Relaxed surfaces of In8SbAs7 (F-43m)

Miller indices refer to the conventional cell with roughly a = 12.5 Å. A slab's termination, or an adsorbate's site, needn't be the most stable one. Unless it was free, the lattice is the bulk crystal's, which may come from another functional.

A (110) slab (14 As, 16 In and 2 Sb atoms), relaxed in RPBE with the first 16 atoms held:
32
Lattice="8.9304 0 0 0 12.6295 0 0 0 21.1145" pbc="T T F"
In 4.465 4.682 9.326
As 2.231 3.157 9.404
As 6.7 3.157 9.404
In 0 4.74 9.397
As 2.234 9.472 9.401
As 6.696 9.472 9.401
In 4.465 11.055 9.408
In 0 10.997 9.479
As 0 0.002 11.635
As 4.465 0 11.635
In 2.238 1.575 11.635
In 6.692 1.575 11.635
As 0 6.312 11.635
Sb 4.465 6.315 11.635
In 2.156 7.948 11.635
In 6.774 7.948 11.635
Sb 0 12.285 6.821
As 0 6.084 7.025
As 4.465 6.088 6.976
As 4.465 12.396 7.034
In 2.27 1.115 7.685
In 6.661 1.115 7.685
In 2.239 7.388 7.717
In 6.691 7.388 7.717
In 0 4.233 13.343
In 4.465 10.56 13.334
In 4.465 4.116 13.44
In 0 10.609 13.377
As 2.217 9.269 14.03
As 6.714 9.269 14.03
As 2.191 2.845 14.052
As 6.739 2.845 14.052

A (110) slab (14 As, 16 In and 2 Sb atoms), relaxed in RPBE with the first 16 atoms held:
32
Lattice="8.9304 0 0 0 12.6295 0 0 0 21.1145" pbc="T T F"
As 2.191 2.845 5.813
As 6.739 2.845 5.813
As 2.217 9.269 5.835
As 6.714 9.269 5.835
In 4.465 4.116 6.425
In 0 4.233 6.521
In 0 10.609 6.487
In 4.465 10.56 6.53
As 0 0.002 8.229
As 4.465 0 8.229
In 2.238 1.575 8.229
In 6.692 1.575 8.229
As 0 6.312 8.229
Sb 4.465 6.315 8.229
In 2.156 7.948 8.229
In 6.774 7.948 8.229
As 2.225 9.521 10.448
As 6.705 9.521 10.448
As 2.224 3.169 10.457
As 6.707 3.169 10.457
In 0 4.782 10.545
In 4.465 11.109 10.531
In 0 11.109 10.553
In 4.465 4.714 10.656
In 2.278 1.178 12.226
In 6.653 1.178 12.226
In 2.24 7.464 12.159
In 6.691 7.464 12.159
As 0 6.158 12.882
As 4.465 12.446 12.897
As 4.465 6.172 12.953
Sb 0 12.393 13.176

A (110) slab with N added as an adsorbate (14 As, 16 In, 1 N and 2 Sb atoms), relaxed in RPBE with the first 16 atoms held:
33
Lattice="8.9304 0 0 0 12.6295 0 0 0 21.1145" pbc="T T F"
Sb 0 12.285 5.571
As 4.465 6.088 5.726
As 0 6.084 5.775
As 4.465 12.396 5.784
In 2.27 1.115 6.435
In 6.661 1.115 6.435
In 2.239 7.388 6.467
In 6.691 7.388 6.467
In 0 4.74 8.147
In 4.465 4.682 8.076
As 2.231 3.157 8.154
As 6.7 3.157 8.154
As 2.234 9.472 8.151
As 6.696 9.472 8.151
In 0 10.997 8.229
In 4.465 11.055 8.158
As 0.024 0.052 10.34
In 6.701 1.613 10.43
As 8.883 6.315 10.387
In 2.107 7.969 10.428
As 4.506 12.613 10.398
In 2.29 1.608 10.454
Sb 4.454 6.33 10.494
In 6.762 8.041 10.5
N 1.575 9.366 11.983
In 0.003 4.259 12.116
In 8.776 10.765 12.165
In 4.468 4.109 12.26
In 4.695 10.861 12.472
As 2.183 2.856 12.866
As 6.757 2.851 12.852
As 6.77 9.259 12.939
As 2.243 10.153 13.484

A (110) slab with N added as an adsorbate (14 As, 16 In, 1 N and 2 Sb atoms), relaxed in RPBE with the first 16 atoms held:
33
Lattice="8.9304 0 0 0 12.6295 0 0 0 21.1145" pbc="T T F"
As 2.191 2.845 5.813
As 6.739 2.845 5.813
As 2.217 9.269 5.835
As 6.714 9.269 5.835
In 4.465 4.116 6.425
In 0 4.233 6.521
In 0 10.609 6.487
In 4.465 10.56 6.53
As 0 0.002 8.229
As 4.465 0 8.229
In 2.238 1.575 8.229
In 6.692 1.575 8.229
As 0 6.312 8.229
Sb 4.465 6.315 8.229
In 2.156 7.948 8.229
In 6.774 7.948 8.229
As 6.722 9.525 10.427
As 6.655 3.147 10.461
As 2.195 3.188 10.487
In 8.863 4.753 10.487
As 2.261 9.479 10.474
In 4.467 11.103 10.514
In 0.045 11.095 10.563
In 4.437 4.733 10.668
N 8.298 6.156 12.027
In 2.267 1.169 12.228
In 6.641 1.155 12.229
In 6.532 7.513 12.157
In 2.457 7.704 12.532
As 4.45 12.427 12.889
As 4.513 6.074 13.04
Sb 8.923 12.376 13.184
As 0.01 6.964 13.529

A (110) slab with N added as an adsorbate (14 As, 16 In, 1 N and 2 Sb atoms), relaxed in RPBE with the first 16 atoms held:
33
Lattice="8.9304 0 0 0 12.6295 0 0 0 21.1145" pbc="T T F"
As 2.191 2.845 5.813
As 6.739 2.845 5.813
As 2.217 9.269 5.835
As 6.714 9.269 5.835
In 4.465 4.116 6.425
In 0 4.233 6.521
In 0 10.609 6.487
In 4.465 10.56 6.53
As 0 0.002 8.229
As 4.465 0 8.229
In 2.238 1.575 8.229
In 6.692 1.575 8.229
As 0 6.312 8.229
Sb 4.465 6.315 8.229
In 2.156 7.948 8.229
In 6.774 7.948 8.229
As 6.733 3.163 10.44
As 2.261 3.107 10.499
As 2.194 9.537 10.484
As 6.686 9.504 10.453
In 4.448 11.096 10.523
In 8.89 11.118 10.517
In 4.473 4.696 10.643
In 0.056 4.758 10.552
In 6.586 1.1 12.107
N 8.361 12.456 12.108
In 2.241 7.448 12.161
In 6.698 7.441 12.151
In 2.507 1.406 12.602
As 0.006 6.138 12.885
As 4.47 6.154 12.943
As 4.526 12.332 12.94
Sb 0.061 0.603 13.892

A (110) slab (14 As, 16 In and 2 Sb atoms), relaxed in RPBE with the first 16 atoms held:
32
Lattice="8.9304 0 0 0 12.6295 0 0 0 21.1145" pbc="T T F"
Sb 0 12.285 5.571
As 4.465 6.088 5.726
As 0 6.084 5.775
As 4.465 12.396 5.784
In 2.27 1.115 6.435
In 6.661 1.115 6.435
In 2.239 7.388 6.467
In 6.691 7.388 6.467
In 0 4.74 8.147
In 4.465 4.682 8.076
As 2.231 3.157 8.154
As 6.7 3.157 8.154
As 2.234 9.472 8.151
As 6.696 9.472 8.151
In 0 10.997 8.229
In 4.465 11.055 8.158
As 0.003 0.048 10.361
As 4.469 0.021 10.373
In 2.246 1.613 10.441
In 6.692 1.613 10.441
As 0.005 6.334 10.4
Sb 4.469 6.294 10.457
In 2.164 8.004 10.486
In 6.775 7.999 10.484
In 0.005 4.269 12.119
In 4.469 10.62 12.113
In 8.928 10.69 12.137
In 4.475 4.107 12.259
As 2.208 9.359 12.85
As 2.18 2.856 12.857
As 6.763 2.852 12.86
As 6.724 9.355 12.85

A (110) slab with O added as an adsorbate (14 As, 16 In, 1 O and 2 Sb atoms), relaxed in RPBE with the first 16 atoms held:
33
Lattice="8.9304 0 0 0 12.6295 0 0 0 21.1145" pbc="T T F"
Sb 0 12.285 5.571
As 4.465 6.088 5.726
As 0 6.084 5.775
As 4.465 12.396 5.784
In 2.27 1.115 6.435
In 6.661 1.115 6.435
In 2.239 7.388 6.467
In 6.691 7.388 6.467
In 0 4.74 8.147
In 4.465 4.682 8.076
As 2.231 3.157 8.154
As 6.7 3.157 8.154
As 2.234 9.472 8.151
As 6.696 9.472 8.151
In 0 10.997 8.229
In 4.465 11.055 8.158
As 8.847 0.051 10.347
As 0.044 6.448 10.291
As 4.44 0.035 10.365
In 2.171 1.559 10.402
In 6.624 1.705 10.521
Sb 4.469 6.22 10.525
In 2.242 8.042 10.474
In 6.733 8.011 10.517
In 0.378 4.609 12.125
In 4.448 10.65 12.116
In 8.915 10.699 12.127
In 4.283 3.956 12.284
As 2.199 9.37 12.846
As 2.011 2.727 12.871
As 6.701 9.378 12.862
As 6.567 2.834 13.086
O 7.483 4.381 13.113

A (110) slab with O added as an adsorbate (14 As, 16 In, 1 O and 2 Sb atoms), relaxed in RPBE with the first 16 atoms held:
33
Lattice="8.9304 0 0 0 12.6295 0 0 0 21.1145" pbc="T T F"
As 2.191 2.845 5.813
As 6.739 2.845 5.813
As 2.217 9.269 5.835
As 6.714 9.269 5.835
In 4.465 4.116 6.425
In 0 4.233 6.521
In 0 10.609 6.487
In 4.465 10.56 6.53
As 0 0.002 8.229
As 4.465 0 8.229
In 2.238 1.575 8.229
In 6.692 1.575 8.229
As 0 6.312 8.229
Sb 4.465 6.315 8.229
In 2.156 7.948 8.229
In 6.774 7.948 8.229
As 6.708 3.235 10.39
As 2.209 9.54 10.448
As 6.752 9.52 10.437
As 2.248 3.117 10.499
In 4.495 11.05 10.48
In 0.051 4.79 10.572
In 0.004 11.202 10.629
In 4.437 4.74 10.651
In 6.711 7.466 12.149
In 2.384 1.07 12.233
In 2.256 7.483 12.155
In 6.346 1.444 12.27
As 0.023 6.171 12.897
As 4.552 12.303 12.887
As 4.48 6.185 12.951
Sb 0.177 12.334 13.407
O 7.931 1.29 13.585

A (110) slab with CO added as an adsorbate (14 As, 1 C, 16 In, 1 O and 2 Sb atoms), relaxed in RPBE with the first 16 atoms held:
34
Lattice="8.9304 0 0 0 12.6295 0 0 0 21.1145" pbc="T T F"
As 2.191 2.845 5.813
As 6.739 2.845 5.813
As 2.217 9.269 5.835
As 6.714 9.269 5.835
In 4.465 4.116 6.425
In 0 4.233 6.521
In 0 10.609 6.487
In 4.465 10.56 6.53
As 0 0.002 8.229
As 4.465 0 8.229
In 2.238 1.575 8.229
In 6.692 1.575 8.229
As 0 6.312 8.229
Sb 4.465 6.315 8.229
In 2.156 7.948 8.229
In 6.774 7.948 8.229
As 2.225 9.516 10.444
As 6.706 9.52 10.45
As 2.225 3.173 10.455
As 6.708 3.17 10.454
In 0.001 4.784 10.546
In 4.462 11.104 10.527
In 0.004 11.105 10.551
In 4.468 4.716 10.656
In 2.278 1.184 12.222
In 6.65 1.181 12.222
In 2.241 7.495 12.205
In 6.694 7.459 12.159
As 8.929 6.153 12.883
As 4.463 12.45 12.892
As 4.472 6.166 12.952
Sb 0 12.4 13.172
C 2.307 8.996 14.861
O 2.406 9.247 15.966

A (110) slab with CO added as an adsorbate (14 As, 1 C, 16 In, 1 O and 2 Sb atoms), relaxed in RPBE with the first 16 atoms held:
34
Lattice="8.9304 0 0 0 12.6295 0 0 0 21.1145" pbc="T T F"
Sb 0 12.285 5.571
As 4.465 6.088 5.726
As 0 6.084 5.775
As 4.465 12.396 5.784
In 2.27 1.115 6.435
In 6.661 1.115 6.435
In 2.239 7.388 6.467
In 6.691 7.388 6.467
In 0 4.74 8.147
In 4.465 4.682 8.076
As 2.231 3.157 8.154
As 6.7 3.157 8.154
As 2.234 9.472 8.151
As 6.696 9.472 8.151
In 0 10.997 8.229
In 4.465 11.055 8.158
As 0 0.043 10.359
As 4.465 0.028 10.369
In 2.236 1.616 10.447
In 6.694 1.616 10.447
As 0 6.34 10.389
Sb 4.465 6.311 10.455
In 2.156 8.013 10.491
In 6.775 8.013 10.491
In 0 4.287 12.117
In 4.465 10.632 12.116
In 0 10.731 12.193
In 4.465 4.126 12.256
As 2.213 9.361 12.848
As 6.717 9.361 12.848
As 2.175 2.875 12.859
As 6.755 2.875 12.859
C 0 12.349 14.846
O 0 0.028 15.942

A (310) slab (42 As, 48 In and 6 Sb atoms), relaxed in r2SCAN+rVV10:
96
Lattice="12.2778 0 0 0 19.4129 0 0 0 25.9917" pbc="T T F"
As 8.495 9.415 7.279
As 8.682 18.982 7.264
Sb 6.764 1.415 7.61
As 6.725 11.06 7.831
As 0.048 11.567 7.847
In 11.319 13.94 7.897
As 0.074 1.717 7.962
In 11.347 4.094 7.993
In 1.172 5.904 8.558
In 1.006 15.817 8.61
In 8.017 7.28 8.685
In 7.963 16.955 8.694
As 3.208 14.479 8.799
As 3.344 4.555 8.887
In 10.49 10.069 8.969
In 10.54 0.22 9.117
As 9.076 4.898 9.111
As 9.07 14.6 9.101
In 5.055 0.213 9.44
In 5.121 9.89 9.52
In 1.576 12.585 9.81
In 1.585 2.784 9.903
Sb 12.169 7.95 9.948
In 7.674 12.434 9.934
In 7.58 2.824 9.998
As 12.083 17.599 10.099
As 6.041 7.609 10.342
As 6.011 17.389 10.344
As 3.1 0.914 11.021
In 4.411 5.592 11.034
As 3.076 10.673 10.958
In 4.322 15.408 10.953
In 10.651 5.856 11.099
In 10.645 15.562 11.111
As 9.121 1.033 11.19
As 9.194 10.675 11.191
As 12.273 13.568 11.83
As 12.274 3.881 11.858
In 1.518 18.394 11.94
As 6.135 3.803 11.996
In 1.527 8.796 12.047
Sb 6.125 13.534 11.97
In 7.624 8.746 12.182
In 7.604 18.5 12.194
As 3.021 6.802 12.93
As 2.995 16.473 12.945
In 4.636 1.867 13.005
In 10.692 2.087 12.979
In 4.553 11.502 13.013
In 10.775 11.722 12.987
As 9.134 16.529 13.047
As 9.16 6.787 13.061
In 1.485 4.843 13.81
In 1.465 14.502 13.798
In 7.666 4.794 13.945
Sb 12.264 0.055 14.021
As 12.274 9.786 13.995
As 6.135 9.708 14.133
In 7.657 14.608 14.051
As 6.134 0.021 14.162
As 3.055 2.914 14.8
As 2.982 12.556 14.801
In 4.512 7.733 14.893
In 4.506 17.44 14.881
As 9.215 2.916 15.034
In 10.55 7.997 14.957
As 9.239 12.675 14.97
In 10.461 17.594 15.039
As 12.18 5.98 15.65
As 12.15 15.613 15.648
As 5.944 15.403 15.893
Sb 6.03 5.639 16.044
In 1.441 10.765 15.994
In 1.535 1.155 16.058
In 7.724 10.805 16.089
In 7.715 1.004 16.181
In 11.259 3.699 16.471
In 11.194 13.376 16.552
As 2.937 8.691 16.881
In 4.401 13.369 16.875
As 2.931 18.402 16.891
In 4.351 3.52 17.023
As 9.482 9.034 17.105
As 9.346 18.523 17.193
In 1.878 6.309 17.307
In 1.824 16.047 17.298
In 7.311 7.685 17.433
In 7.145 17.185 17.382
In 5.208 9.495 17.999
As 6.213 11.872 18.03
As 6.186 2.022 18.145
In 5.18 19.062 18.094
As 0.586 2.529 18.161
Sb 0.625 12.174 18.381
As 2.356 4.174 18.713
As 2.543 14.02 18.728

A (211) slab (35 As, 40 In and 5 Sb atoms), relaxed in r2SCAN+rVV10 with the first 32 atoms held:
80
Lattice="8.6817 0 0 0 21.2658 0 0 0 25.7534" pbc="T T F"
In 4.341 0.892 10.974
As 0 3.548 10.969
As 4.341 3.544 10.974
In 4.341 11.423 10.974
In 0 11.517 10.968
As 0 14.174 10.98
Sb 4.341 14.177 10.974
In 0 0.918 11.065
In 2.249 8.007 12.182
In 6.433 8.007 12.182
As 2.166 10.636 12.23
As 6.516 10.636 12.23
In 2.165 18.605 12.231
In 6.517 18.605 12.231
As 2.175 21.262 12.225
As 6.507 21.262 12.225
In 0 4.335 13.481
In 4.341 4.428 13.475
Sb 0 7.089 13.481
As 4.341 7.085 13.486
In 0 15.07 13.481
As 0 17.722 13.481
As 4.341 17.725 13.476
In 4.341 15.095 13.571
In 2.092 0.918 14.689
In 6.59 0.918 14.689
As 2.175 3.548 14.736
As 6.507 3.548 14.736
In 2.176 11.517 14.737
In 6.506 11.517 14.737
As 2.166 14.174 14.731
As 6.516 14.174 14.731
As 3.096 3.797 7.201
As 5.585 3.797 7.201
As 1.245 14.333 7.169
As 7.437 14.333 7.169
In 4.341 7.757 7.522
In 0 18.171 7.533
In 2.305 1.425 7.835
In 6.377 1.425 7.835
In 2.105 11.991 7.914
In 6.577 11.991 7.914
Sb 0 21.219 8.346
As 4.341 10.665 8.391
As 0 10.475 8.5
As 4.341 21.148 8.491
In 0 7.907 9.212
In 4.341 18.57 9.168
In 2.035 15.143 9.642
In 6.647 15.143 9.642
In 2.227 4.474 9.716
In 6.454 4.474 9.716
As 2.407 7.136 9.652
As 6.275 7.136 9.652
As 1.94 17.808 9.673
As 6.742 17.808 9.673
As 0 10.437 15.856
As 4.341 10.43 15.879
As 0 21.04 15.869
Sb 4.341 21.028 15.972
In 4.341 7.611 16.112
In 4.341 18.108 16.124
In 0 18.179 16.106
In 0 7.67 16.242
In 2.154 4.606 17.245
In 6.528 4.606 17.245
In 2.179 15.128 17.258
In 6.503 15.128 17.258
In 0 1.675 17.512
As 2.16 17.734 17.525
As 6.521 17.734 17.525
As 2.199 7.206 17.58
As 6.483 7.206 17.58
In 4.341 12.269 17.592
In 4.341 1.778 17.749
In 0 12.151 17.701
As 0 3.804 18.734
As 4.341 3.995 18.78
As 4.341 14.422 18.761
Sb 0 14.402 19.058

A (511) slab (35 As, 40 In and 5 Sb atoms), relaxed in r2SCAN+rVV10 with the first 28 atoms held:
80
Lattice="8.6817 0 0 -4.3409 22.5558 0 0 0 26.2026" pbc="T T F"
Sb 0 8.354 11.063
As 4.341 8.352 11.069
As -2.166 19.636 11.064
As 2.166 19.636 11.064
In 4.341 5.844 11.944
In -2.249 17.141 11.896
In 2.249 17.141 11.896
In 0 5.757 11.981
As 2.175 1.249 12.243
As 6.507 1.249 12.243
As 0 12.533 12.238
As 4.341 12.531 12.244
In 4.341 10.031 13.128
In -2.176 21.302 13.134
In 2.176 21.302 13.134
In 0 10.085 13.205
As 2.175 5.434 13.427
As 6.507 5.434 13.427
Sb 0 16.708 13.426
As 4.341 16.706 13.432
In 2.092 2.939 14.259
In 6.59 2.939 14.259
In 0 14.111 14.344
In 4.341 14.198 14.307
As 2.175 9.603 14.606
As 6.507 9.603 14.606
As 0 20.887 14.601
As 4.341 20.885 14.607
As 3.102 7.168 7.4
As 5.588 7.189 7.407
As 3.397 18.463 7.441
As 0.904 18.45 7.455
Sb 0.444 0.028 8.322
In 4.336 11.382 8.347
In 2.101 22.543 8.3
As -1.868 11.307 8.529
As 1.857 11.26 8.528
As -0.378 22.478 8.602
In 4.198 16.407 8.794
In 2.312 5.159 8.857
In 6.389 5.19 8.869
In 0.134 16.405 8.862
In 2.295 8.737 9.468
In 6.387 8.774 9.477
In 0.03 19.968 9.563
In 4.306 19.985 9.55
As 0.004 4.192 9.791
As -2.194 15.469 9.774
As 4.355 3.991 9.999
As 2.189 15.245 9.982
In 0.019 1.552 10.72
In -2.161 12.822 10.731
In 4.322 1.423 10.779
In 2.159 12.681 10.774
In 2.225 7.134 15.448
In 6.422 7.123 15.459
In 4.133 18.429 15.501
In 0.096 18.488 15.631
As -0.011 2.519 15.828
As -2.218 13.709 15.829
As 2.23 13.689 15.818
Sb 4.356 2.735 15.982
In 2.275 11.171 16.738
In 6.441 11.168 16.734
In 0.115 22.527 16.716
In 4.277 22.533 16.684
As -0.013 6.427 16.853
As -2.26 17.745 16.856
As 4.323 7.209 17.089
In 1.862 16.016 17.335
As 2.17 18.928 17.338
In 1.407 4.015 17.695
In -1.141 15.292 17.819
In 0.076 8.731 17.86
In -2.226 20.018 17.932
As 2.21 21.415 17.969
Sb 4.346 9.731 18.184
As 0.014 11.17 18.275
As -2.159 22.461 18.261
In 4.45 4.597 18.563
